Relaxed surfaces of In2TeO5 (P21/c)

Miller indices refer to the conventional cell with roughly a = 8.2 Å, b = 5.4 Å, c = 11.6 Å, beta = 112.7°. A slab's termination, or an adsorbate's site, needn't be the most stable one. Unless it was free, the lattice is the bulk crystal's, which may come from another functional.

A (100) slab (16 In, 40 O and 8 Te atoms), relaxed in r2SCAN:
64
Lattice="5.3924 0 0 0 11.524 0 0 0 30.1939" pbc="T T F"
O 5.2 3.865 7.916
O 2.889 9.627 7.916
Te 3.612 2.908 8.099
Te 4.477 8.67 8.099
O 3.979 1.38 9.178
O 4.11 7.142 9.178
O 3.125 4.133 9.423
O 4.964 9.895 9.423
In 5.136 5.095 9.816
In 2.953 10.857 9.816
O 0.629 3.365 10.616
O 2.067 9.127 10.616
O 1.418 0.286 10.948
O 1.278 6.048 10.948
In 5.134 1.629 11.163
In 2.954 7.391 11.163
In 2.367 4.088 11.513
In 0.329 9.85 11.513
O 3.962 5.537 11.605
O 4.127 11.299 11.605
O 3.476 2.474 12.241
O 4.612 8.236 12.241
In 2.573 0.663 12.822
In 0.123 6.425 12.822
O 0.732 1.714 13.327
O 1.224 4.546 13.34
O 1.964 7.476 13.327
O 1.472 10.308 13.34
Te 0.418 3.226 14.43
Te 2.278 8.988 14.43
O 3.462 0.163 14.708
O 4.627 5.925 14.708
O 1.931 3.024 15.486
O 0.766 8.786 15.486
Te 3.114 5.724 15.764
Te 4.974 11.486 15.764
O 4.66 1.474 16.867
O 3.92 4.403 16.854
O 3.429 7.236 16.867
O 4.169 10.165 16.854
In 2.819 2.524 17.372
In 5.27 8.286 17.372
O 1.916 0.713 17.952
O 0.78 6.475 17.952
O 1.265 3.412 18.589
O 1.431 9.174 18.589
In 5.063 4.862 18.681
In 3.025 10.624 18.681
In 0.258 1.558 19.031
In 2.438 7.32 19.031
O 3.974 2.901 19.246
O 4.114 8.663 19.246
O 3.325 5.585 19.578
O 4.763 11.347 19.578
In 2.439 3.854 20.378
In 0.257 9.616 20.378
O 0.429 4.817 20.771
O 2.268 10.579 20.771
O 1.414 1.807 21.016
O 1.283 7.569 21.016
Te 1.78 0.28 22.095
Te 0.916 6.042 22.095
O 2.504 5.084 22.278
O 0.192 10.846 22.278

A (21-1) slab (32 In, 80 O and 16 Te atoms), relaxed in r2SCAN:
128
Lattice="12.4808 0 0 5.3678 11.5354 0 0 0 30.0622" pbc="T T F"
Te 14.49 9.152 7.498
O 15.677 10.429 8.12
O 15.098 7.658 8.455
O 12.993 9.263 8.621
O 10.646 4.095 8.69
O 3.105 4.7 9.261
O 3.198 1.378 9.43
Te 10.756 5.805 9.406
O 7.684 7.031 9.446
O 6.224 10.646 9.501
O 12.572 6.224 9.729
In 3.987 6.542 9.698
In 4.177 3.045 9.933
In 1.281 1.111 10.012
O 12.949 3.064 10.056
O 5.585 5.171 10.078
In 16.624 10.33 10.056
O 4.923 8.29 10.242
In 6.902 8.836 10.157
Te 7.494 1.162 10.321
O 6.149 2.444 10.39
Te 7.408 5.433 10.41
In 13.629 8.194 10.358
In 10.911 2.829 10.511
O 11.537 0.803 10.693
In 13.969 4.739 10.669
O 14.757 9.937 10.883
O 8.799 2.279 11.113
O 10.392 5.021 11.084
O 14.937 6.691 11.137
O 8.222 9.158 11.674
O 7.103 0.13 11.831
O 3.161 3.527 11.816
O 7.211 6.192 12.096
O 1.425 1.231 12.205
O 13.009 8.336 12.389
O 5.156 10.254 12.544
O 11.059 2.817 12.682
O 13.253 5.06 12.667
In 14.138 10.266 12.844
In 11.839 0.814 12.925
O 4.03 1.163 12.954
Te 2.611 2.332 13.187
In 11.234 4.92 13.174
In 14.396 6.764 13.198
O 10.409 6.855 13.32
Te 8.294 10.06 13.297
O 10.165 10.068 13.304
O 9.851 0.384 13.53
In 9.045 2.347 13.483
In 5.899 0.411 13.634
Te 5.215 4.867 13.7
O 15.485 8.704 13.658
Te 4.897 8.758 13.665
O 3.778 6.017 13.941
In 8.436 6.424 13.877
In 11.52 8.458 13.944
O 9.197 4.414 13.986
O 7.047 2.133 14.059
O 12.621 10.34 14.33
O 8.059 8.506 14.362
O 6.405 5.935 14.697
O 12.942 1.18 14.766
O 13.228 7.158 14.974
O 4.744 3.657 15.088
O 5.031 9.634 15.296
O 11.567 4.88 15.365
O 5.351 0.475 15.732
O 9.913 2.308 15.7
O 10.925 8.682 16.003
In 6.452 2.357 16.118
O 14.194 4.798 16.121
O 8.775 6.4 16.076
In 9.536 4.39 16.186
O 2.487 2.11 16.404
Te 13.075 2.056 16.397
Te 12.757 5.948 16.363
In 12.073 10.403 16.428
O 8.121 10.431 16.532
In 8.927 8.468 16.579
O 7.563 3.96 16.742
O 7.807 0.747 16.759
Te 9.678 0.755 16.765
In 3.576 4.05 16.864
In 6.738 5.895 16.888
Te 15.361 8.483 16.876
O 13.942 9.651 17.109
In 6.133 10.001 17.137
In 3.834 0.549 17.218
O 4.719 5.755 17.395
O 6.913 7.998 17.381
O 0.336 0.56 17.518
O 4.963 2.479 17.674
O 16.547 9.583 17.857
O 10.761 4.622 17.966
O 14.811 7.288 18.247
O 10.869 10.685 18.231
O 9.75 1.657 18.388
O 3.035 4.124 18.925
O 9.173 8.536 18.949
O 7.58 5.794 18.978
O 3.215 0.878 19.18
In 4.003 6.076 19.393
O 6.435 10.012 19.369
In 7.061 7.986 19.551
In 4.343 2.621 19.704
Te 10.564 5.381 19.653
O 11.823 8.371 19.672
Te 10.478 9.652 19.742
O 13.049 2.525 19.82
In 11.07 1.979 19.906
In 1.348 0.485 20.006
O 12.387 5.644 19.984
O 5.023 7.751 20.006
In 13.795 7.769 20.129
In 16.692 9.703 20.05
O 5.4 4.59 20.334
In 13.986 4.273 20.364
O 11.748 0.169 20.561
O 10.288 3.784 20.616
O 14.774 9.436 20.632
Te 7.216 5.01 20.656
O 14.867 6.114 20.801
O 4.979 1.552 21.441
O 7.326 6.719 21.372
O 2.874 3.157 21.608
O 2.295 0.386 21.942
Te 3.482 1.663 22.564

A (11-1) slab (24 In, 60 O and 12 Te atoms), relaxed in r2SCAN:
96
Lattice="9.8197 0 0 3.1181 10.8152 0 0 0 27.8243" pbc="T T F"
O 10.491 9.107 7.164
Te 5.607 5.849 7.369
Te 11.999 8.227 7.845
O 2.941 2.278 7.859
O 5.47 7.597 7.939
O 4.067 5.267 8.207
O 11.242 6.532 8.174
In 2.327 4.118 8.322
O 10.06 4.095 8.393
In 8.976 9.705 8.432
O 6.975 5.251 8.539
O 6.997 10.092 8.5
In 9.229 5.947 8.809
In 2.537 0.769 9.134
O 8.503 7.816 9.161
O 6.805 0.399 9.423
O 11.969 8.844 9.599
O 0.51 1.157 9.728
In 6.469 8.349 9.701
In 9.735 3.074 10.275
O 7.548 2.803 10.401
O 2.147 3.97 10.486
O 5.177 9.809 10.511
In 6.676 4.803 10.705
O 8.862 5.131 10.677
O 4.915 3.598 10.854
In 3.141 10.292 10.903
Te 6.629 1.298 11.034
O 5.988 6.782 10.998
O 3.301 1.424 11.086
O 7.808 9.551 11.547
Te 3.338 3.192 11.746
Te 2.744 6.781 11.688
O 8.13 0.449 11.833
O 2.828 8.555 12.311
O 9.909 3.15 12.406
Te 9.272 8.755 12.44
In 6.057 10.496 12.44
O 11.018 6.374 12.636
O 0.887 0.149 12.843
O 7.08 4.839 12.815
In 9.267 5.146 12.758
O 3.945 6.019 12.941
In 6.196 6.867 13.111
O 8.386 7.219 13.082
In 9.266 1.542 13.571
O 5.665 8.803 13.662
O 3.805 1.128 13.787
O 9.133 9.687 14.037
O 7.273 2.012 14.162
In 3.672 9.273 14.253
O 4.552 3.596 14.742
In 6.742 3.948 14.713
O 8.993 4.796 14.883
O 5.858 5.977 15.009
O 12.051 10.666 14.981
In 3.671 5.669 15.066
O 1.92 4.442 15.189
In 6.881 0.32 15.385
Te 3.666 2.061 15.384
O 3.029 7.665 15.418
O 10.11 2.261 15.513
O 4.807 10.366 15.991
Te 10.194 4.034 16.136
Te 9.599 7.623 16.078
O 5.129 1.264 16.278
O 9.637 9.391 16.738
O 6.949 4.033 16.826
Te 6.308 9.518 16.79
In 9.797 0.523 16.921
O 8.023 7.217 16.97
O 4.076 5.685 17.147
In 6.261 6.012 17.119
O 7.761 1.006 17.314
O 10.791 6.846 17.338
O 5.39 8.012 17.423
In 3.203 7.741 17.549
In 6.469 2.466 18.123
O 12.427 9.658 18.096
O 0.969 1.971 18.225
O 6.133 10.416 18.401
O 4.435 2.999 18.663
In 10.401 10.046 18.69
In 3.709 4.869 19.015
O 5.941 0.723 19.325
O 5.963 5.564 19.285
In 3.962 1.11 19.393
O 2.878 6.72 19.431
In 10.611 6.697 19.502
O 8.871 5.548 19.617
O 1.695 4.284 19.65
O 7.468 3.218 19.886
Te 0.939 2.589 19.98
O 9.997 8.537 19.965
Te 7.33 4.966 20.455
O 2.447 1.708 20.66

A (110) slab (24 In, 60 O and 12 Te atoms), relaxed in r2SCAN:
96
Lattice="9.8197 0 0 -3.7404 10.9001 0 0 0 30.4004" pbc="T T F"
Te 6.077 7.63 7.112
O -1.886 7.796 7.124
O 5.869 5.991 8.021
O 1.329 8.377 8.211
O 4.22 0.211 8.434
O 5.566 8.837 8.414
Te 2.023 10.075 8.627
In -0.561 7.769 8.742
O -1.086 6.078 9.709
O 0.721 0.485 9.831
In 2.731 0.287 9.875
In 6.686 5.841 9.892
O -1.332 9.134 10.045
In 6.367 9.344 10.377
O 2.087 9.856 10.466
O 0.112 3.443 10.669
O 5.868 7.408 10.983
In -0.496 1.614 11.169
O 3.689 1.273 11.355
Te 2.831 7.04 11.51
O 6.997 4.839 11.638
In -0.524 5.109 11.585
O 5.134 10.34 11.727
O 7.281 1.712 11.798
O 1.177 6.363 12.001
In 3.091 10.605 12.256
O 3.961 5.892 12.478
O -2.031 9.748 12.65
O -1.45 6.915 12.804
O 2.826 8.431 12.786
In 6.204 6.598 12.926
Te -0.57 8.583 12.943
In 6.747 3.264 13.084
Te 3.612 1.327 13.214
O 0.293 1.427 13.206
O 4.559 2.937 13.25
O 5.121 0.201 13.487
O -0.888 3.996 13.496
In 6.042 10.214 13.801
O 1.878 3.559 13.867
In 3.663 4.688 14.24
O 5.906 4.991 14.229
O 5.672 8.149 14.215
O 3.976 10.442 14.282
Te 0.269 2.837 14.459
O -0.615 8.654 14.806
In 3.655 8.318 14.873
O 6.976 2.478 15.068
O 3 6.39 15.332
In 6.322 0.55 15.527
O 0.772 0.214 15.594
Te -0.112 6.03 15.941
O 2.26 9.326 16.119
O 4.304 0.719 16.186
O 4.071 3.876 16.171
In 6.313 4.179 16.16
O -1.721 5.309 16.533
In 0.195 9.554 16.599
O 1.045 4.872 16.904
O 4.856 8.666 16.914
O 5.418 5.931 17.15
O -0.136 7.441 17.195
Te 6.365 7.541 17.186
In 3.23 5.604 17.316
Te 0.727 0.284 17.457
In 3.772 2.27 17.474
O 7.151 0.437 17.615
O 1.607 1.953 17.596
O -1.553 10.02 17.751
O 6.016 2.975 17.922
In 3.145 9.163 18.144
O 8.799 2.505 18.399
O 2.696 7.156 18.602
O 1.102 9.428 18.673
In 0.681 3.758 18.815
O 2.98 4.029 18.763
Te 7.145 1.828 18.89
O 6.288 7.595 19.045
In 0.653 7.254 19.232
O 4.109 1.459 19.417
O 0.045 5.425 19.731
O 4.149 9.912 19.935
In -0.131 10.424 20.023
O -2.251 10.634 20.355
In 3.29 3.027 20.509
In -2.574 8.581 20.525
O -0.564 8.383 20.569
O 1.243 2.79 20.691
In 0.718 1.099 21.658
Te 4.213 9.693 21.773
O 4.411 0.031 21.987
O 5.756 8.657 21.967
O 8.647 0.491 22.189
O 4.107 2.877 22.379
O 2.043 1.072 23.276
Te 3.899 1.238 23.289
